Relaxed structures: GeSb4STe6

In GeSb4STe6, one Sb atom in 16 (next to 6 Te) was replaced by Ti, Cd or Hg. All runs used one cell of 48 atoms, in which the atoms and the lattice relaxed.

GeSb4STe6 (P-3m1), relaxed in rVV10:
{"group": "P-3m1", "cell": {"a": 4.312, "c": 23.673}, "sites": [["Ge", "1a", 0, 0, 0], ["S", "1b", 0, 0, 0.5], ["Sb", "2d", "1/3", "2/3", 0.5703], ["Sb", "2d", "1/3", "2/3", 0.839], ["Te", "2c", 0, 0, 0.2346], ["Te", "2d", "1/3", "2/3", 0.0735], ["Te", "2d", "1/3", "2/3", 0.356]]}

Ti substituting for Sb (next to 6 Te) in GeSb4STe6 (P-3m1), 1 in 16, spin-polarized, relaxed in rVV10:
{"group": "P3m1", "cell": {"a": 8.605, "c": 23.647}, "sites": [["Ge", "1c", "2/3", "1/3", 0.9915], ["Ge", "3d", 0.1648, 0.3297, 0.0049], ["S", "1c", "2/3", "1/3", 0.5], ["S", "3d", 0.1673, 0.3346, 0.4995], ["Sb", "1a", 0, 0, 0.4291], ["Sb", "1b", "1/3", "2/3", 0.5699], ["Sb", "1b", "1/3", "2/3", 0.8339], ["Sb", "3d", 0.0015, 0.5007, 0.1641], ["Sb", "3d", 0.0019, 0.5009, 0.4281], ["Sb", "3d", 0.3334, 0.1667, 0.8414], ["Sb", "3d", 0.3347, 0.1674, 0.5695], ["Te", "1a", 0, 0, 0.6432], ["Te", "1a", 0, 0, 0.9276], ["Te", "1b", "1/3", "2/3", 0.0743], ["Te", "1b", "1/3", "2/3", 0.3544], ["Te", "1c", "2/3", "1/3", 0.2367], ["Te", "1c", "2/3", "1/3", 0.7671], ["Te", "3d", 0.0008, 0.5004, 0.9287], ["Te", "3d", 0.1531, 0.3062, 0.2273], ["Te", "3d", 0.1648, 0.3295, 0.7656], ["Te", "3d", 0.3147, 0.1573, 0.0793], ["Te", "3d", 0.3316, 0.1658, 0.355], ["Te", "3d", 0.5004, 0.0007, 0.6438], ["Ti", "1a", 0, 0, 0.1506]]}

Cd substituting for Sb (next to 6 Te) in GeSb4STe6 (P-3m1), 1 in 16, relaxed in r2SCAN+rVV10:
{"group": "P3m1", "cell": {"a": 8.392, "c": 23.687}, "sites": [["Cd", "1a", 0, 0, 0.1582], ["Ge", "1c", "2/3", "1/3", 0.0054], ["Ge", "3d", 0.1659, 0.3318, 0.0006], ["S", "1c", "2/3", "1/3", 0.5003], ["S", "3d", 0.1666, 0.3332, 0.4997], ["Sb", "1a", 0, 0, 0.4305], ["Sb", "1b", "1/3", "2/3", 0.5692], ["Sb", "1b", "1/3", "2/3", 0.8457], ["Sb", "3d", 0.0011, 0.5006, 0.4304], ["Sb", "3d", 0.004, 0.502, 0.1593], ["Sb", "3d", 0.3329, 0.1664, 0.8425], ["Sb", "3d", 0.3337, 0.1668, 0.5693], ["Te", "1a", 0, 0, 0.6424], ["Te", "1a", 0, 0, 0.9271], ["Te", "1b", "1/3", "2/3", 0.0706], ["Te", "1b", "1/3", "2/3", 0.3577], ["Te", "1c", "2/3", "1/3", 0.2311], ["Te", "1c", "2/3", "1/3", 0.7694], ["Te", "3d", 0.1666, 0.3331, 0.2277], ["Te", "3d", 0.1678, 0.3356, 0.7697], ["Te", "3d", 0.3266, 0.1633, 0.0709], ["Te", "3d", 0.3327, 0.1663, 0.3573], ["Te", "3d", 0.5, 0.0001, 0.6422], ["Te", "3d", 0.5009, 0.0017, 0.9279]]}

Cd substituting for Sb (next to 6 Te) in GeSb4STe6 (P-3m1), 1 in 16, relaxed in rVV10:
{"group": "P3m1", "cell": {"a": 8.594, "c": 23.647}, "sites": [["Cd", "1a", 0, 0, 0.1632], ["Ge", "1c", "2/3", "1/3", 0.0067], ["Ge", "3d", 0.166, 0.3321, 0.0008], ["S", "1c", "2/3", "1/3", 0.5], ["S", "3d", 0.1663, 0.3326, 0.4994], ["Sb", "1a", 0, 0, 0.4285], ["Sb", "1b", "1/3", "2/3", 0.5706], ["Sb", "1b", "1/3", "2/3", 0.8421], ["Sb", "3d", 0.0013, 0.5007, 0.4284], ["Sb", "3d", 0.0036, 0.5018, 0.1631], ["Sb", "3d", 0.3329, 0.1665, 0.8386], ["Sb", "3d", 0.3335, 0.1668, 0.5706], ["Te", "1a", 0, 0, 0.6449], ["Te", "1a", 0, 0, 0.9252], ["Te", "1b", "1/3", "2/3", 0.0728], ["Te", "1b", "1/3", "2/3", 0.3549], ["Te", "1c", "2/3", "1/3", 0.2361], ["Te", "1c", "2/3", "1/3", 0.7645], ["Te", "3d", 0.0001, 0.5001, 0.6446], ["Te", "3d", 0.1664, 0.3328, 0.2328], ["Te", "3d", 0.1677, 0.3354, 0.765], ["Te", "3d", 0.3261, 0.1631, 0.0734], ["Te", "3d", 0.3329, 0.1664, 0.3543], ["Te", "3d", 0.5009, 0.0018, 0.9259]]}

Hg substituting for Sb (next to 6 Te) in GeSb4STe6 (P-3m1), 1 in 16, relaxed in r2SCAN+rVV10:
{"group": "P3m1", "cell": {"a": 8.391, "c": 23.7}, "sites": [["Ge", "1c", "2/3", "1/3", 0.0091], ["Ge", "3d", 0.1665, 0.333, 0.9994], ["Hg", "1a", 0, 0, 0.1654], ["S", "1c", "2/3", "1/3", 0.5001], ["S", "3d", 0.1668, 0.3336, 0.4995], ["Sb", "1a", 0, 0, 0.4302], ["Sb", "1b", "1/3", "2/3", 0.5689], ["Sb", "1b", "1/3", "2/3", 0.8476], ["Sb", "3d", 0.0009, 0.5005, 0.4303], ["Sb", "3d", 0.0034, 0.5017, 0.1581], ["Sb", "3d", 0.3321, 0.1661, 0.8416], ["Sb", "3d", 0.3334, 0.1667, 0.5692], ["Te", "1a", 0, 0, 0.6424], ["Te", "1a", 0, 0, 0.9269], ["Te", "1b", "1/3", "2/3", 0.0702], ["Te", "1b", "1/3", "2/3", 0.3577], ["Te", "1c", "2/3", "1/3", 0.2305], ["Te", "1c", "2/3", "1/3", 0.7689], ["Te", "3d", 0.1683, 0.3366, 0.7696], ["Te", "3d", 0.1707, 0.3413, 0.2287], ["Te", "3d", 0.3274, 0.1637, 0.0708], ["Te", "3d", 0.3327, 0.1664, 0.3571], ["Te", "3d", 0.5, 0.0001, 0.642], ["Te", "3d", 0.5011, 0.0022, 0.9276]]}

Hg substituting for Sb (next to 6 Te) in GeSb4STe6 (P-3m1), 1 in 16, relaxed in rVV10:
{"group": "P3m1", "cell": {"a": 8.594, "c": 23.659}, "sites": [["Ge", "1c", "2/3", "1/3", 0.0101], ["Ge", "3d", 0.1665, 0.3329, 0.9997], ["Hg", "1a", 0, 0, 0.1689], ["S", "1c", "2/3", "1/3", 0.5], ["S", "3d", 0.167, 0.334, 0.4992], ["Sb", "1a", 0, 0, 0.4282], ["Sb", "1b", "1/3", "2/3", 0.5701], ["Sb", "1b", "1/3", "2/3", 0.844], ["Sb", "3d", 0.0012, 0.5006, 0.4285], ["Sb", "3d", 0.0034, 0.5017, 0.1622], ["Sb", "3d", 0.3322, 0.1661, 0.8377], ["Sb", "3d", 0.3334, 0.1667, 0.5707], ["Te", "1a", 0, 0, 0.6449], ["Te", "1a", 0, 0, 0.9251], ["Te", "1b", "1/3", "2/3", 0.0726], ["Te", "1b", "1/3", "2/3", 0.3547], ["Te", "1c", "2/3", "1/3", 0.2354], ["Te", "1c", "2/3", "1/3", 0.764], ["Te", "3d", 0.1683, 0.3365, 0.7648], ["Te", "3d", 0.1703, 0.3405, 0.234], ["Te", "3d", 0.3273, 0.1637, 0.0732], ["Te", "3d", 0.3327, 0.1663, 0.3542], ["Te", "3d", 0.5, 0.0001, 0.6444], ["Te", "3d", 0.501, 0.0021, 0.9256]]}
